Relaxed point defects in TaAg3Te4 (P-43m)

Each is one defect in a periodic cell, named by the atoms that it adds and removes. Nearby atoms may have rearranged, and its site needn't be the most stable one. Unless it was free, the lattice is the bulk crystal's, which may come from another functional.

One interstitial H atom (Ag18HTa6Te24, charge +1), loosely relaxed in r2SCAN:
49
Lattice="6.4465 -6.4465 6.4465 6.4465 -6.4465 -6.4465 6.4465 12.893 0" pbc="T T T"
Ag 9.674 0.043 -6.41
Te 11.29 4.917 -4.888
Te 7.842 -4.735 -4.741
Ag 6.45 0.001 -3.22
Ag 12.874 0.033 -3.193
Ag 12.855 6.39 -3.17
Te 4.889 1.575 -1.558
Te 11.329 -4.849 -1.529
Te 1.511 -1.492 -1.475
Te 8.017 -1.517 -1.532
Te 14.431 -1.519 -1.524
Te 11.314 1.583 -1.525
Te 17.761 1.569 -1.528
Te 7.994 4.919 -1.517
Te 14.439 4.886 -1.512
Te 11.331 8.006 -1.531
Ag 12.905 -9.593 -0.111
Ta 6.445 -6.43 0.032
Ag 9.675 -6.438 0.006
Ta 12.9 -6.404 0
Ag 6.472 -3.217 -0.019
Ag 12.882 -3.184 0.031
Ag 3.263 -0.022 0.003
Ta 6.451 0.026 0.01
Ag 9.667 0.029 0.043
Ta 12.872 0.037 0.032
Ag 16.063 0.05 0.037
Ta 19.267 0.023 0.027
Ag 12.858 3.242 0.031
Ag 6.422 3.252 0.014
Ta 6.44 6.478 0.028
Ag 9.66 6.467 0.041
Ag 6.43 9.676 0.058
H 3.067 1.154 1.424
Te 11.359 -8.003 1.537
Te 8.021 -4.867 1.559
Te 14.436 -4.861 1.571
Te 4.911 -1.572 1.564
Te 11.329 -1.526 1.588
Te 7.983 1.589 1.561
Te 14.422 1.601 1.594
Te 4.883 4.921 1.577
Te 11.338 4.927 1.597
Te 8 8.027 1.594
Ag 6.456 -6.385 3.234
Ag 6.414 0.049 3.224
Ag 12.885 0.025 3.258
Te 8.031 -1.474 4.864
Te 11.334 1.592 4.92

One interstitial H atom (Ag18HTa6Te24, charge -1), loosely relaxed in r2SCAN:
49
Lattice="6.4465 -6.4465 6.4465 6.4465 -6.4465 -6.4465 6.4465 12.893 0" pbc="T T T"
Te 8.058 -4.831 -4.84
Te 11.291 4.833 -4.827
Ag 6.45 -6.444 -3.313
Ag 6.445 0.01 -3.224
Ag 12.89 -0.011 -3.22
Te 11.278 -11.262 -1.613
Te 8.002 -7.978 -1.575
Te 4.916 -4.893 -1.575
Te 11.343 -4.9 -1.556
Te 1.644 -1.603 -1.607
Te 8.002 -1.553 -1.554
Te 11.342 1.561 -1.553
Te 8.008 4.901 -1.552
Te 14.456 -1.534 -1.529
Te 4.882 1.54 -1.534
Ag 12.888 -9.766 -0.001
Ag 9.679 -6.462 0.006
Ta 6.457 -6.437 -0.016
Ta 12.898 -6.448 0.002
Ag 6.44 -3.219 -0.001
Ag 12.893 -3.223 -0.01
Ag 3.145 0.002 0.01
Ta 6.451 0.005 0.002
Ag 9.671 0.001 -0.003
Ta 12.892 0.011 0.004
Ag 16.129 0.034 0.037
Ag 6.452 3.22 -0.014
Ag 12.908 3.24 -0.018
Ta 6.455 6.451 0.006
Ag 9.691 6.461 -0.01
Ag 6.497 9.68 0.02
Te 11.366 -8.013 1.541
Te 8.015 -4.883 1.537
Te 14.454 -4.887 1.548
Te 4.891 -1.534 1.54
Te 4.894 4.887 1.543
Te 11.355 4.905 1.541
Te 11.342 -1.552 1.551
Te 8.01 1.561 1.553
Te 14.433 1.568 1.557
Te 8.016 7.985 1.563
Ag 6.472 -6.43 3.218
Ag 6.467 -0.011 3.226
Ag 12.885 0.009 3.23
Te 7.991 -1.573 4.919
Te 11.354 1.566 4.919
H 11.799 5.343 5.323
Ta 12.78 6.337 6.322
Ag 9.67 -0.003 6.439

One interstitial H atom (Ag18HTa6Te24, atomic moments summing to 0.7 μB), relaxed in r2SCAN:
49
Lattice="6.4465 -6.4465 6.4465 6.4465 -6.4465 -6.4465 6.4465 12.893 0" pbc="T T T"
Te 8.042 -4.852 -4.867
Te 11.334 4.877 -4.842
Ag 6.477 -6.42 -3.276
Ag 6.446 -0.013 -3.228
Ag 12.891 -0.005 -3.22
Te 11.319 -11.268 -1.574
Te 7.998 -7.994 -1.571
Te 4.899 -4.9 -1.572
Te 11.338 -4.897 -1.557
Te 1.635 -1.564 -1.574
Te 8.002 -1.563 -1.553
Te 4.89 1.546 -1.557
Te 11.337 1.556 -1.553
Te 7.999 4.896 -1.554
Te 14.457 -1.543 -1.541
Ag 12.92 -9.712 0.014
Ag 9.669 -6.456 -0.003
Ta 12.892 -6.454 -0.009
Ag 6.437 -3.228 -0.007
Ag 12.893 -3.224 -0.009
Ag 3.193 0.027 0.024
Ta 6.444 -0.005 -0.009
Ag 9.67 -0.004 -0.002
Ta 12.894 0.008 0.002
Ag 16.122 0.022 0.02
Ag 6.444 3.221 -0.01
Ag 12.899 3.229 -0.015
Ag 9.677 6.45 -0.006
Ta 12.892 6.444 -0.013
Ta 6.451 6.45 0.003
Ag 6.484 9.672 0.008
Te 11.343 -8.016 1.538
Te 8 -4.895 1.54
Te 14.442 -4.899 1.545
Te 4.886 -1.552 1.542
Te 7.996 1.548 1.544
Te 4.895 4.891 1.547
Te 11.343 4.894 1.546
Te 11.344 -1.552 1.55
Te 14.441 1.569 1.556
Te 8.014 7.989 1.562
Ag 6.451 -6.442 3.221
Ag 6.451 -0.011 3.223
Ag 12.889 0.01 3.226
Te 8.003 -1.565 4.896
Te 11.347 1.567 4.907
H 11.8 5.335 5.311
Ag 9.671 -0.003 6.443
Ta 12.832 6.386 6.365
